Relaxed crystal structures

LuBe5 (P6/mmm), relaxed in r2SCAN:
{"group": "P6/mmm", "cell": {"a": 4.644, "c": 3.545}, "sites": [["Lu", "1a", 0, 0, 0], ["Be", "2c", "1/3", "2/3", 0], ["Be", "3g", 0.5, 0, 0.5]]}

CaPd2Zn3 (P6/mmm), relaxed in PBEsol:
{"group": "P6/mmm", "cell": {"a": 5.295, "c": 4.187}, "sites": [["Ca", "1a", 0, 0, 0], ["Pd", "2c", "1/3", "2/3", 0], ["Zn", "3g", 0.5, 0, 0.5]]}

ScCo2Be3 (P6/mmm), relaxed in PBEsol:
{"group": "P6/mmm", "cell": {"a": 4.607, "c": 3.53}, "sites": [["Sc", "1a", 0, 0, 0], ["Co", "2c", "1/3", "2/3", 0], ["Be", "3g", 0.5, 0, 0.5]]}

BaMg3Pd2 (P6/mmm), relaxed in PBEsol:
{"group": "P6/mmm", "cell": {"a": 6.115, "c": 4.175}, "sites": [["Ba", "1a", 0, 0, 0], ["Pd", "2c", "1/3", "2/3", 0], ["Mg", "3g", 0.5, 0, 0.5]]}

CaPd3Be2 (P6/mmm), relaxed in PBEsol:
{"group": "P6/mmm", "cell": {"a": 5.484, "c": 3.389}, "sites": [["Ca", "1a", 0, 0, 0], ["Be", "2c", "1/3", "2/3", 0], ["Pd", "3g", 0.5, 0, 0.5]]}

SrPd3Be2 (P6/mmm), relaxed in r2SCAN:
{"group": "P6/mmm", "cell": {"a": 5.595, "c": 3.468}, "sites": [["Sr", "1a", 0, 0, 0], ["Be", "2c", "1/3", "2/3", 0], ["Pd", "3g", 0.5, 0, 0.5]]}

BaPd3Be2 (P6/mmm), relaxed in r2SCAN:
{"group": "P6/mmm", "cell": {"a": 5.695, "c": 3.503}, "sites": [["Ba", "1a", 0, 0, 0], ["Be", "2c", "1/3", "2/3", 0], ["Pd", "3g", 0.5, 0, 0.5]]}

BaPt3Be2 (P6/mmm), relaxed in r2SCAN:
{"group": "P6/mmm", "cell": {"a": 5.666, "c": 3.517}, "sites": [["Ba", "1a", 0, 0, 0], ["Be", "2c", "1/3", "2/3", 0], ["Pt", "3g", 0.5, 0, 0.5]]}
